Relaxed structures: β-Al0.25In0.25Ga1.5O3/β-AlGaO3 on β-Al0.5Ga1.5O3(−201)

Each layer is strained to the substrate's lattice, and an alloy is one ordered cell. In a superlattice, the layers' middles were held while the interfaces relaxed.

A superlattice of the two layers (Al15Ga30In3O72), relaxed in r2SCAN:
120
Lattice="14.5983 0 0 0 3.007 0 5.8949 0 28.1243" pbc="T T T"
Al 9.712 0 0.029
Al 12.296 1.504 0.041
In 4.988 0 0.056
Al 2.192 1.504 0.089
O 12.915 0 1.036
O 10.642 1.504 0.991
O 3.084 0 1.122
O 8.298 0 1.254
O 0.793 1.504 1.297
O 5.718 1.504 1.277
Ga 14.541 0 1.91
Ga 7.426 1.504 1.868
Ga 10.889 1.504 2.833
Ga 3.329 0 2.975
O 10.047 0 3.437
O 2.492 1.504 3.591
O 7.362 1.504 3.716
O 12.495 1.504 3.695
O 4.954 0 3.813
O 14.815 0 3.766
In 8.441 0 4.814
Ga 13.087 0 4.765
Al 1.105 1.504 4.777
Ga 5.591 1.504 4.828
O 1.703 0 5.795
O 14.057 1.504 5.759
O 6.533 0 5.893
O 11.637 0 6.037
O 4.159 1.504 6.114
O 9.11 1.504 6.064
Ga 3.308 0 6.706
Ga 10.801 1.504 6.682
Ga 14.294 1.504 7.601
Ga 6.737 0 7.75
O 13.442 0 8.207
O 5.903 1.504 8.379
O 10.765 1.504 8.524
O 15.892 1.504 8.486
O 3.617 0 8.566
O 8.361 0 8.606
In 11.864 0 9.62
Ga 16.497 0 9.557
Al 4.516 1.504 9.594
Ga 8.995 1.504 9.621
O 5.124 0 10.572
O 2.855 1.504 10.603
O 9.953 0 10.687
O 15.043 0 10.814
O 7.579 1.504 10.914
O 12.547 1.504 10.869
Ga 6.716 0 11.481
Ga 14.241 1.504 11.497
Ga 10.173 0 12.542
Ga 2.938 1.504 12.479
O 16.655 0 13.091
O 9.323 1.504 13.16
O 6.979 0 13.345
O 11.848 0 13.327
O 4.595 1.504 13.272
O 14.337 1.504 13.348
Ga 5.251 0 14.322
Al 15.239 0 14.343
Al 7.9 1.504 14.347
Ga 12.541 1.504 14.312
O 8.547 0 15.312
O 13.571 0 15.331
O 6.245 1.504 15.345
O 15.889 1.504 15.292
O 3.787 0 15.563
O 11.084 1.504 15.588
Ga 10.187 0 16.13
Ga 17.508 1.504 16.136
Ga 13.656 0 17.201
Ga 6.36 1.504 17.211
O 5.457 0 17.786
O 12.764 1.504 17.788
O 10.36 0 18.003
O 15.323 0 17.998
O 8.022 1.504 18.005
O 17.662 1.504 18.001
Al 15.985 1.504 18.95
Al 4.02 0 18.984
Al 8.691 0 18.952
Al 11.32 1.504 18.984
O 11.985 0 19.931
O 16.943 0 19.942
O 4.686 1.504 19.931
O 9.644 1.504 19.942
O 7.251 0 20.143
O 14.55 1.504 20.143
Ga 13.65 0 20.708
Ga 6.351 1.504 20.708
Ga 17.079 0 21.81
Ga 9.78 1.504 21.81
O 8.88 0 22.375
O 16.179 1.504 22.375
O 13.787 0 22.576
O 18.744 0 22.587
O 6.488 1.504 22.576
O 11.445 1.504 22.587
Al 12.111 0 23.534
Al 14.739 1.504 23.538
Al 19.41 1.504 23.534
Al 7.427 0 23.552
O 5.754 0 24.521
O 15.395 0 24.527
O 8.085 1.504 24.499
O 13.077 1.504 24.48
O 17.96 1.504 24.717
O 10.676 0 24.751
Ga 17.071 0 25.31
Ga 9.741 1.504 25.269
Ga 13.388 1.504 26.313
Ga 5.862 0 26.392
O 12.523 0 26.878
O 19.577 1.504 26.96
O 9.721 1.504 27.13
O 17.259 0 27.174
O 14.984 1.504 27.191
O 7.461 0 27.258
